Relaxed structures from a DFT study of ClF3 adsorbed on bare cubic TaN(100), distorted

They can include metastable forms and reference structures, such as a clean host or a free molecule. Learned potentials proposed many of the starting structures, and made any amorphous part.

A slab (ClF3N48Ta48), relaxed in r2SCAN+rVV10 with the first 32 atoms held:
100
Lattice="12.4087 0 0 0 12.4087 0 0 0 26" pbc="T T F"
N 0 0 5
N 3.102 0 5
N 6.204 0 5
N 9.306 0 5
Ta 1.551 1.551 5
Ta 4.653 1.551 5
Ta 7.755 1.551 5
Ta 10.858 1.551 5
N 0 3.102 5
N 3.102 3.102 5
N 6.204 3.102 5
N 9.306 3.102 5
Ta 1.551 4.653 5
Ta 4.653 4.653 5
Ta 7.755 4.653 5
Ta 10.858 4.653 5
N 0 6.204 5
N 3.102 6.204 5
N 6.204 6.204 5
N 9.306 6.204 5
Ta 1.551 7.755 5
Ta 4.653 7.755 5
Ta 7.755 7.755 5
Ta 10.858 7.755 5
N 0 9.306 5
N 3.102 9.306 5
N 6.204 9.306 5
N 9.306 9.306 5
Ta 1.551 10.858 5
Ta 4.653 10.858 5
Ta 7.755 10.858 5
Ta 10.858 10.858 5
Ta 2.899 0.008 7.136
Ta 9.154 0.007 7.115
N 4.639 1.348 7.11
N 10.854 1.396 7.126
N 7.749 1.706 7.125
N 1.575 1.759 7.096
Ta 3.311 3.102 7.127
Ta 9.457 3.1 7.119
N 1.577 4.444 7.098
N 7.748 4.486 7.112
N 10.852 4.805 7.125
N 4.649 4.854 7.105
Ta 2.905 6.193 7.138
Ta 9.155 6.188 7.119
N 4.64 7.555 7.109
N 10.865 7.579 7.131
N 1.589 7.924 7.102
N 7.775 7.929 7.131
Ta 3.292 9.302 7.142
Ta 9.475 9.305 7.107
N 1.588 10.682 7.103
N 7.771 10.679 7.128
N 10.865 11.03 7.136
N 4.629 11.05 7.108
Ta 0.141 0.024 7.199
Ta 6.071 3.099 7.217
Ta 0.143 6.178 7.195
Ta 6.064 9.304 7.221
Ta 12.317 9.305 7.227
Ta 6.344 0.01 7.269
Ta 12.263 3.103 7.288
Ta 6.358 6.187 7.276
Ta 1.475 1.523 9.19
Ta 4.743 1.549 9.199
Ta 4.729 4.642 9.194
Ta 1.466 4.668 9.19
Ta 7.659 7.673 9.221
Ta 4.707 7.794 9.199
Ta 1.449 7.853 9.213
Ta 10.983 7.869 9.231
Ta 10.989 10.741 9.236
Ta 1.452 10.753 9.214
Ta 4.713 10.839 9.202
Ta 7.66 10.946 9.216
N 9.274 3.1 9.296
N 9.333 6.233 9.301
N 9.327 12.379 9.305
Ta 7.67 1.461 9.428
Ta 10.924 1.641 9.422
N 3.146 3.098 9.377
Ta 10.928 4.559 9.423
Ta 7.66 4.767 9.41
N 3.062 6.213 9.361
N 9.316 9.307 9.359
N 3.067 12.395 9.364
N 6.227 3.103 9.48
N 12.407 6.237 9.486
N 3.128 9.309 9.458
N 12.407 12.371 9.493
N 0.13 3.092 9.633
N 6.069 6.258 9.608
N 6.241 9.309 9.601
N 6.089 12.358 9.659
N 0.021 9.303 9.916
F 7.774 1.43 11.311
F 10.835 1.554 11.302
F 10.88 4.643 11.304
Cl 7.722 4.845 11.762

A slab (ClF3N48Ta48), relaxed in r2SCAN+rVV10 with the first 32 atoms held:
100
Lattice="12.4087 0 0 0 12.4087 0 0 0 26" pbc="T T F"
N 0 0 5
N 3.102 0 5
N 6.204 0 5
N 9.306 0 5
Ta 1.551 1.551 5
Ta 4.653 1.551 5
Ta 7.755 1.551 5
Ta 10.858 1.551 5
N 0 3.102 5
N 3.102 3.102 5
N 6.204 3.102 5
N 9.306 3.102 5
Ta 1.551 4.653 5
Ta 4.653 4.653 5
Ta 7.755 4.653 5
Ta 10.858 4.653 5
N 0 6.204 5
N 3.102 6.204 5
N 6.204 6.204 5
N 9.306 6.204 5
Ta 1.551 7.755 5
Ta 4.653 7.755 5
Ta 7.755 7.755 5
Ta 10.858 7.755 5
N 0 9.306 5
N 3.102 9.306 5
N 6.204 9.306 5
N 9.306 9.306 5
Ta 1.551 10.858 5
Ta 4.653 10.858 5
Ta 7.755 10.858 5
Ta 10.858 10.858 5
Ta 9.243 0.141 7.133
N 4.599 1.364 7.093
N 10.985 1.417 7.123
N 1.603 1.738 7.091
N 7.628 1.684 7.123
Ta 9.37 2.959 7.13
N 1.629 4.485 7.106
N 7.758 4.463 7.11
N 10.777 4.733 7.132
N 4.653 4.876 7.11
Ta 2.922 6.217 7.134
Ta 9.137 6.208 7.108
N 10.848 7.547 7.114
N 4.659 7.598 7.131
N 1.547 7.92 7.11
N 7.761 7.962 7.112
Ta 3.282 9.298 7.135
Ta 9.475 9.303 7.107
N 1.548 10.634 7.112
N 7.836 10.778 7.129
N 4.575 11.031 7.103
N 10.855 11.047 7.114
Ta 3.341 3.128 7.151
Ta 6.004 3.119 7.192
Ta 12.358 3.117 7.249
Ta 0.158 6.182 7.188
Ta 6.048 9.335 7.174
Ta 0.199 12.391 7.193
Ta 2.861 12.382 7.15
Ta 6.254 12.395 7.248
Ta 6.308 6.221 7.291
Ta 12.305 9.286 7.292
Ta 7.651 1.442 9.229
Ta 4.774 1.471 9.22
Ta 1.428 1.631 9.22
Ta 10.96 1.659 9.23
Ta 1.394 4.55 9.232
Ta 10.961 4.516 9.231
Ta 7.665 4.733 9.201
Ta 7.676 7.674 9.205
Ta 10.928 7.841 9.206
Ta 10.943 10.776 9.203
Ta 4.804 10.962 9.225
Ta 7.648 10.993 9.226
N 3.105 0.022 9.331
N 3.097 3.083 9.331
N 3.071 6.183 9.294
N 3.137 9.326 9.298
N 9.28 3.106 9.374
Ta 4.689 4.696 9.399
N 9.296 6.198 9.364
Ta 1.456 7.747 9.395
Ta 4.729 7.74 9.416
N 9.307 9.314 9.365
Ta 1.511 10.819 9.399
N 9.329 12.403 9.376
N 12.349 0.013 9.49
N 6.26 3.088 9.489
N 12.317 6.162 9.459
N 6.272 9.34 9.47
N 6.217 6.202 9.636
N 12.404 9.309 9.62
N 6.202 0.019 9.928
N 12.407 3.081 9.933
F 4.566 4.583 11.289
F 4.661 7.843 11.295
F 1.634 10.948 11.287
Cl 1.52 7.561 11.736

A slab (ClF3N48Ta48), relaxed in r2SCAN+rVV10 with the first 32 atoms held:
100
Lattice="12.4087 0 0 0 12.4087 0 0 0 26" pbc="T T F"
N 0 0 5
N 3.102 0 5
N 6.204 0 5
N 9.306 0 5
Ta 1.551 1.551 5
Ta 4.653 1.551 5
Ta 7.755 1.551 5
Ta 10.858 1.551 5
N 0 3.102 5
N 3.102 3.102 5
N 6.204 3.102 5
N 9.306 3.102 5
Ta 1.551 4.653 5
Ta 4.653 4.653 5
Ta 7.755 4.653 5
Ta 10.858 4.653 5
N 0 6.204 5
N 3.102 6.204 5
N 6.204 6.204 5
N 9.306 6.204 5
Ta 1.551 7.755 5
Ta 4.653 7.755 5
Ta 7.755 7.755 5
Ta 10.858 7.755 5
N 0 9.306 5
N 3.102 9.306 5
N 6.204 9.306 5
N 9.306 9.306 5
Ta 1.551 10.858 5
Ta 4.653 10.858 5
Ta 7.755 10.858 5
Ta 10.858 10.858 5
Ta 2.884 0.012 7.133
Ta 9.14 0.023 7.109
N 4.629 1.377 7.099
N 10.843 1.404 7.147
N 7.752 1.744 7.112
N 1.584 1.769 7.118
Ta 3.308 3.124 7.137
Ta 9.464 3.117 7.113
N 1.567 4.48 7.104
N 10.864 4.837 7.12
N 4.605 4.859 7.105
Ta 2.901 6.233 7.141
Ta 9.158 6.222 7.109
N 4.61 7.603 7.107
N 7.748 7.937 7.119
N 1.562 7.983 7.097
Ta 3.297 9.346 7.137
Ta 9.457 9.317 7.114
N 1.556 10.688 7.102
N 4.627 11.082 7.106
N 10.849 11.053 7.09
Ta 0.147 0.029 7.2
Ta 6.06 3.119 7.202
N 7.763 4.499 7.155
Ta 0.137 6.238 7.232
Ta 6.288 6.209 7.227
N 10.851 7.607 7.161
Ta 6.064 9.342 7.203
N 7.767 10.71 7.152
Ta 12.276 3.091 7.278
Ta 12.279 9.329 7.279
Ta 6.33 12.402 7.271
Ta 1.437 1.545 9.208
Ta 7.663 1.454 9.204
Ta 4.725 1.572 9.193
Ta 10.935 4.532 9.215
Ta 1.49 4.64 9.201
Ta 4.756 4.731 9.22
Ta 7.611 4.751 9.248
Ta 7.632 7.632 9.224
Ta 1.481 7.695 9.198
Ta 4.757 7.662 9.218
Ta 10.941 10.729 9.189
Ta 4.758 10.863 9.204
N 3.09 0.039 9.307
N 9.31 0.005 9.292
N 9.265 3.115 9.318
N 9.281 6.176 9.337
N 3.147 9.285 9.311
N 9.281 9.291 9.298
Ta 10.938 1.627 9.431
N 3.135 3.112 9.368
N 3.075 6.192 9.438
Ta 10.928 7.809 9.43
Ta 1.486 10.838 9.358
Ta 7.658 10.941 9.428
N 6.211 9.269 9.508
N 12.345 12.394 9.459
N 6.228 3.116 9.574
N 12.38 6.158 9.551
N 0.08 9.265 9.591
N 6.101 0.053 9.691
N 0.1 3.14 9.697
N 6.176 6.205 9.912
F 10.753 1.609 11.32
F 10.735 7.771 11.318
F 7.827 10.896 11.318
Cl 1.721 10.951 11.727

A slab (ClF3N48Ta48), relaxed in rev-vdW-DF2 with the first 32 atoms held:
100
Lattice="12.4534 0 0 0 12.4534 0 0 0 26.0936" pbc="T T F"
N 0 0 5.018
N 3.113 0 5.018
N 6.226 0 5.018
N 9.339 0 5.018
Ta 1.557 1.557 5.018
Ta 4.67 1.557 5.018
Ta 7.783 1.557 5.018
Ta 10.897 1.557 5.018
N 0 3.113 5.018
N 3.113 3.113 5.018
N 6.226 3.113 5.018
N 9.339 3.113 5.018
Ta 1.557 4.67 5.018
Ta 4.67 4.67 5.018
Ta 7.783 4.67 5.018
Ta 10.897 4.67 5.018
N 0 6.226 5.018
N 3.113 6.226 5.018
N 6.226 6.226 5.018
N 9.339 6.226 5.018
Ta 1.557 7.783 5.018
Ta 4.67 7.783 5.018
Ta 7.783 7.783 5.018
Ta 10.897 7.783 5.018
N 0 9.339 5.018
N 3.113 9.339 5.018
N 6.226 9.339 5.018
N 9.339 9.339 5.018
Ta 1.557 10.897 5.018
Ta 4.67 10.897 5.018
Ta 7.783 10.897 5.018
Ta 10.897 10.897 5.018
N 4.653 1.392 7.143
N 7.789 1.741 7.141
N 1.564 4.505 7.144
N 10.897 4.846 7.149
N 1.566 7.986 7.137
N 7.784 7.965 7.142
N 1.559 10.73 7.125
N 4.655 11.099 7.141
N 10.889 11.087 7.119
Ta 0.138 0.018 7.239
Ta 2.924 0.001 7.167
Ta 9.177 0.015 7.152
N 10.89 1.401 7.167
N 1.579 1.753 7.153
Ta 3.29 3.134 7.165
Ta 6.102 3.126 7.239
Ta 9.504 3.115 7.152
N 7.798 4.514 7.173
N 4.653 4.864 7.15
Ta 2.945 6.243 7.172
Ta 9.197 6.244 7.155
N 4.652 7.629 7.15
N 10.893 7.632 7.177
Ta 9.494 9.345 7.154
Ta 3.282 9.367 7.168
Ta 6.106 9.369 7.242
N 7.795 10.746 7.172
Ta 12.32 3.104 7.28
Ta 6.334 6.233 7.257
Ta 0.122 6.254 7.258
Ta 12.325 9.355 7.266
Ta 6.357 12.446 7.268
Ta 7.697 1.495 9.243
Ta 4.735 1.589 9.246
Ta 1.501 7.72 9.247
Ta 10.969 10.796 9.22
Ta 4.756 10.883 9.248
N 9.344 0.006 9.342
Ta 1.469 1.548 9.252
Ta 10.969 4.586 9.253
Ta 1.513 4.674 9.251
Ta 4.744 4.686 9.26
Ta 7.675 4.724 9.274
Ta 4.745 7.748 9.258
Ta 7.697 7.689 9.252
N 3.116 0.035 9.367
N 3.141 3.118 9.44
N 9.305 3.13 9.376
N 9.323 6.196 9.398
N 3.155 9.316 9.381
N 9.321 9.327 9.351
Ta 1.511 10.901 9.4
Ta 10.967 1.607 9.456
N 3.102 6.214 9.478
Ta 10.962 7.805 9.458
Ta 7.7 10.949 9.458
N 12.402 12.443 9.504
N 6.248 3.121 9.644
N 12.444 6.182 9.6
N 0.065 9.307 9.561
N 6.235 9.302 9.57
N 6.144 0.037 9.658
N 0.081 3.144 9.667
N 6.189 6.222 9.769
F 10.804 1.612 11.362
F 10.801 7.801 11.363
F 7.852 10.939 11.363
Cl 1.695 10.972 11.774

A slab (ClF3N48Ta48), relaxed in vdW-DF2 with the first 32 atoms held:
100
Lattice="12.7711 0 0 0 12.7711 0 0 0 26.7592" pbc="T T F"
N 0 0 5.146
N 3.193 0 5.146
N 6.385 0 5.146
N 9.578 0 5.146
Ta 1.596 1.596 5.146
Ta 4.789 1.596 5.146
Ta 7.981 1.596 5.146
Ta 11.175 1.596 5.146
N 0 3.193 5.146
N 3.193 3.193 5.146
N 6.385 3.193 5.146
N 9.578 3.193 5.146
Ta 1.596 4.789 5.146
Ta 4.789 4.789 5.146
Ta 7.981 4.789 5.146
Ta 11.175 4.789 5.146
N 0 6.385 5.146
N 3.193 6.385 5.146
N 6.385 6.385 5.146
N 9.578 6.385 5.146
Ta 1.596 7.981 5.146
Ta 4.789 7.981 5.146
Ta 7.981 7.981 5.146
Ta 11.175 7.981 5.146
N 0 9.578 5.146
N 3.193 9.578 5.146
N 6.385 9.578 5.146
N 9.578 9.578 5.146
Ta 1.596 11.175 5.146
Ta 4.789 11.175 5.146
Ta 7.981 11.175 5.146
Ta 11.175 11.175 5.146
Ta 9.418 0.002 7.311
N 4.739 1.387 7.308
N 11.125 1.566 7.33
N 1.66 1.783 7.329
N 7.973 1.777 7.34
Ta 9.626 3.361 7.349
N 1.628 4.623 7.32
N 4.709 4.988 7.323
Ta 9.543 6.211 7.333
N 4.71 7.828 7.344
N 8.038 8.041 7.336
N 1.609 8.245 7.317
Ta 9.718 9.614 7.319
N 1.594 11 7.323
N 4.751 11.351 7.342
N 11.168 11.398 7.32
Ta 0.175 0.04 7.378
Ta 2.947 0.003 7.361
Ta 3.42 3.195 7.364
Ta 6.18 3.187 7.411
N 7.848 4.671 7.404
N 11.319 4.902 7.356
Ta 0.175 6.436 7.432
Ta 2.953 6.43 7.357
N 11.146 7.828 7.376
Ta 3.404 9.6 7.358
Ta 6.226 9.577 7.382
N 7.977 11.016 7.376
Ta 6.405 6.382 7.51
Ta 12.652 9.606 7.519
Ta 6.468 12.739 7.509
Ta 12.707 3.157 7.558
N 9.556 0.037 9.545
Ta 4.883 1.52 9.517
Ta 7.832 1.457 9.523
Ta 4.902 4.908 9.548
Ta 7.816 7.826 9.519
Ta 1.488 7.898 9.496
Ta 4.926 7.854 9.543
N 3.223 9.592 9.525
N 9.579 9.587 9.549
Ta 11.308 11.023 9.483
Ta 4.989 11.283 9.544
N 3.201 12.769 9.538
Ta 1.389 1.712 9.566
N 3.188 3.181 9.597
N 9.551 3.198 9.576
Ta 11.303 4.604 9.573
Ta 1.478 4.671 9.55
Ta 7.798 4.925 9.581
N 9.518 6.383 9.58
N 12.714 0.013 9.676
N 3.158 6.387 9.654
Ta 11.223 8.087 9.735
N 6.402 9.562 9.72
Ta 1.554 11.091 9.682
Ta 11.233 1.69 9.788
N 6.386 3.207 9.797
N 12.736 6.334 9.78
Ta 7.9 11.3 9.774
N 0.084 9.52 9.925
N 6.29 0.092 10.229
N 0.083 3.258 10.294
N 6.345 6.389 10.306
F 11.017 1.574 11.703
F 11.032 7.971 11.662
F 8.099 11.159 11.693
Cl 1.761 11.265 12.083
